Relaxed crystal structures

TiCu3Al (Cmcm), relaxed in r2SCAN:
{"group": "Cmcm", "cell": {"a": 4.193, "b": 14.691, "c": 4.215}, "sites": [["Ti", "4c", 0, 0.148, 0.25], ["Cu", "4c", 0, 0.5436, 0.25], ["Cu", "4c", 0, 0.7524, 0.25], ["Cu", "4c", 0, 0.9535, 0.25], ["Al", "4c", 0, 0.3538, 0.25]]}

ScTiS3 (R-3), relaxed in r2SCAN:
{"group": "R-3", "cell": {"a": 6.194, "c": 18.225}, "sites": [["Sc", "3a", 0, 0, 0], ["Sc", "3b", 0, 0, 0.5], ["Ti", "6c", 0, 0, 0.331], ["S", "18f", 0.3265, 0.9881, 0.2551]]}

TiNbS3 (R-3), relaxed in r2SCAN:
{"group": "R-3", "cell": {"a": 5.917, "c": 18.17}, "sites": [["Nb", "3a", 0, 0, 0], ["Nb", "3b", 0, 0, 0.5], ["Ti", "6c", 0, 0, 0.3316], ["S", "18f", 0.3299, 0.9975, 0.2513]]}

ScTiH3 (P4/nmm), relaxed in r2SCAN:
{"group": "P4/nmm", "origin": 2, "cell": {"a": 3.254, "c": 8.831}, "sites": [["Sc", "2c", 0.25, 0.25, 0.1407], ["Ti", "2c", 0.25, 0.25, 0.6041], ["H", "2a", 0.75, 0.25, 0], ["H", "4f", 0.75, 0.25, 0.2757]]}

ScTiH3 (P4/nmm), relaxed in LDA:
{"group": "P4/nmm", "origin": 2, "cell": {"a": 3.202, "c": 8.662}, "sites": [["Sc", "2c", 0.25, 0.25, 0.1413], ["Ti", "2c", 0.25, 0.25, 0.6022], ["H", "2a", 0.75, 0.25, 0], ["H", "4f", 0.75, 0.25, 0.2782]]}

TiWN3 (Imm2), relaxed in r2SCAN:
{"group": "Imm2", "cell": {"a": 2.97, "b": 3.98, "c": 9.218}, "sites": [["Ti", "2a", 0, 0, 0.335], ["W", "2a", 0, 0, 0.6416], ["N", "2b", 0, 0.5, -0.0142], ["N", "2b", 0, 0.5, 0.2947], ["N", "2b", 0, 0.5, 0.6618]]}

ZrTiS3 (R-3), relaxed in LDA:
{"group": "R-3", "cell": {"a": 5.93, "c": 18.227}, "sites": [["Zr", "3a", 0, 0, 0], ["Zr", "3b", 0, 0, 0.5], ["Ti", "6c", 0, 0, 0.3346], ["S", "18f", 0.3195, 0.995, 0.2517]]}

TiNi3H (Pm-3m), relaxed in r2SCAN:
{"group": "Pm-3m", "cell": {"a": 3.643}, "sites": [["Ti", "1a", 0, 0, 0], ["Ni", "3c", 0, 0.5, 0.5], ["H", "1b", 0.5, 0.5, 0.5]]}

ScTiPd3 (I4mm), relaxed in r2SCAN:
{"group": "I4mm", "cell": {"a": 3.315, "c": 14.799}, "sites": [["Sc", "2a", 0, 0, 0.607], ["Ti", "2a", 0, 0, 0.3885], ["Pd", "2a", 0, 0, -0.005], ["Pd", "2a", 0, 0, 0.2013], ["Pd", "2a", 0, 0, 0.8093]]}

ZrTiS3 (C2/m), relaxed in r2SCAN:
{"group": "C2/m", "cell": {"a": 6.179, "b": 10.574, "c": 6.283, "beta": 109.13}, "sites": [["Ti", "4g", 0, 0.1796, 0], ["Zr", "2b", 0, 0.5, 0], ["Zr", "2c", 0, 0, 0.5], ["S", "4i", 0.2379, 0, 0.2359], ["S", "8j", 0.2557, 0.3269, 0.2521]]}

ZrTiTe3 (R-3), relaxed in r2SCAN:
{"group": "R-3", "cell": {"a": 7.027, "c": 19.833}, "sites": [["Zr", "3a", 0, 0, 0], ["Zr", "3b", 0, 0, 0.5], ["Ti", "6c", 0, 0, 0.3385], ["Te", "18f", 0.3245, 1.0033, 0.249]]}

TiNbS3 (P3m1), relaxed in r2SCAN:
{"group": "P3m1", "cell": {"a": 3.37, "c": 9.375}, "sites": [["Nb", "1a", 0, 0, 0.166], ["Ti", "1a", 0, 0, 0.5156], ["S", "1b", "1/3", "2/3", 0.0011], ["S", "1b", "1/3", "2/3", 0.3369], ["S", "1c", "2/3", "1/3", 0.6596]]}

TiNiCu3 (Cm), relaxed in r2SCAN:
{"group": "Cm", "cell": {"a": 8.087, "b": 3.569, "c": 5.731, "beta": 133.52}, "sites": [["Ti", "2a", 0, 0, 0], ["Ni", "2a", 0.3979, 0, 0.1855], ["Cu", "2a", 0.5938, 0, 0.78], ["Cu", "2a", 0.1953, 0, 0.5894], ["Cu", "2a", 0.8033, 0, 0.3927]]}

TiPdAu3 (Cm), relaxed in LDA:
{"group": "Cm", "cell": {"a": 8.902, "b": 3.885, "c": 6.309, "beta": 134.62}, "sites": [["Ti", "2a", 0, 0, 0], ["Pd", "2a", 0.398, 0, 0.1848], ["Au", "2a", 0.604, 0, 0.8043], ["Au", "2a", 0.2027, 0, 0.5966], ["Au", "2a", 0.7946, 0, 0.39]]}

TiCu3Au (Cm), relaxed in LDA:
{"group": "Cm", "cell": {"a": 8.437, "b": 3.672, "c": 5.992, "beta": 136.1}, "sites": [["Ti", "2a", 0, 0, 0], ["Au", "2a", 0.3953, 0, 0.1942], ["Cu", "2a", 0.5892, 0, 0.7912], ["Cu", "2a", 0.204, 0, 0.5996], ["Cu", "2a", 0.8051, 0, 0.4148]]}

TiAgAu3 (Cm), relaxed in LDA:
{"group": "Cm", "cell": {"a": 9.091, "b": 3.917, "c": 6.408, "beta": 135.45}, "sites": [["Ti", "2a", 0, 0, 0], ["Ag", "2a", 0.4023, 0, 0.2113], ["Au", "2a", 0.6134, 0, 0.8252], ["Au", "2a", 0.2115, 0, 0.6154], ["Au", "2a", 0.7931, 0, 0.4047]]}

TiCuAu3 (Cm), relaxed in r2SCAN:
{"group": "Cm", "cell": {"a": 9.063, "b": 3.908, "c": 6.495, "beta": 136.32}, "sites": [["Ti", "2a", 0, 0, 0], ["Cu", "2a", 0.3997, 0, 0.2009], ["Au", "2a", 0.6208, 0, 0.8317], ["Au", "2a", 0.1984, 0, 0.6001], ["Au", "2a", 0.79, 0, 0.3979]]}
